Crystal record: Cs3RhCl6 (R-3)

This crystal was built from Cs3RhF6 (R-3; itself a constructed crystal) by replacing F by Cl.

The geometry is from HSE06 (VASP, 520 eV cutoff) under symmetry constraints. Single-point runs followed with G0W0@HSE06 (VASP). Values from r2SCAN (VASP) follow a separate relaxation.

Computing times, on virtual CPUs of a shared Intel Xeon server
Method | k-points | One run
HSE06 (VASP) | 2×2×2 | not given
r2SCAN (VASP) | 4×4×4 | not given
TPSS (Quantum ESPRESSO) | 4×4×4 | 8.8 min on 8 CPUs
DD-RSH-CAM (VASP) | 2×2×2 | not given
G0W0@HSE06 (VASP) | 2×2×2 | not given
evGW@r2SCAN (VASP) | 2×2×2 | not given
G0W0+BSE (VASP) | 4×4×4 | not given
PBEsol+DMFT (w2dynamics) | 6×6×6 | not given
One run is the wall time to compute the 10-atom cell from scratch, at fixed geometry with those k-points, plus any analysis of its bands, orbitals and charges, which differs between methods. One run of DD-RSH-CAM (VASP) leaves out the run for its permittivity. Semilocal runs correct the energies, forces and stresses of HSE06 (VASP) for a coarse k-mesh, and a single run's time leaves them out. The time of a method with +BSE in its name includes its semilocal bands and screening, but not the run whose gap it borrows. DMFT's k-points and times are for primitive cells, which can have fewer atoms, and one run covers its bands and all the iterations of its loop.

The G0W0@HSE06 gap is rough, as its basis and k-mesh aren't fully converged. The HSE06 k-mesh is coarse, which can put its gap about 0.05 eV off.

Band gap (eV): HSE06 gives 3.68, G0W0@HSE06 gives 5.03, r2SCAN gives 2.26
Formation energy (eV/atom): HSE06 gives −1.628, r2SCAN gives −1.724
Volume per atom (Å³): HSE06 gives 34.61, r2SCAN gives 34.01
Harmonic-mean electron mass (m_e): HSE06 gives 1.157, r2SCAN gives 1.240

In HSE06 the gap is direct; the valence edge is mainly Rh d and Cl p; the conduction edge is mainly Rh d and Cl p. evGW@r2SCAN tends to overestimate gaps. The self-consistent evGW@r2SCAN in the program VASP gives a band gap of 5.39 eV. Dynamical mean-field theory (PBEsol+DMFT in w2dynamics; U = 4.5 eV and J = 0.67 eV on Rh d; a static U of 4 eV on Cl p) describes the paramagnet at 600 K. Such results depend on U and J, and a gap is typically 0.6 eV off. The paramagnet is an insulator, whose states are 72% Rh d just below the gap and 56% just above. It has a gap of about 2.4 eV and no large unscreened d moment. Excitons were added by the Bethe-Salpeter equation (G0W0+BSE, in VASP), on r2SCAN bands moved rigidly to the gap of G0W0@HSE06. In tests, such excitons' binding energies lay 10 to 90% above those of published calculations. The ions are held still. In a polar crystal their screening weakens the real binding, at times severalfold if it is well under 1 eV. In G0W0+BSE, the lowest direct exciton's binding energy is 3.12 eV. The binding energy counts from the smallest direct gap, and that exciton is dark or weak.

At 0 K, the machine-learned potential PET-MAD-S 1.6 finds a vibration that is very soft or unstable.

data_Cs3RhCl6
_symmetry_space_group_name_H-M 'R-3'
_symmetry_Int_Tables_number 148
_cell_length_a 8.058
_cell_length_b 8.058
_cell_length_c 18.464
_cell_angle_alpha 90
_cell_angle_beta 90
_cell_angle_gamma 120
loop_
_atom_site_label
_atom_site_fract_x
_atom_site_fract_y
_atom_site_fract_z
Cl1 0.2626 0.4005 0.0937
Rh1 0 0 0.5
Cs1 0 0 0
Cs2 0 0 0.2582

Cs has 6 Cl at 3.33 to 3.66 Å; Rh has 6 Cl at 2.35 Å.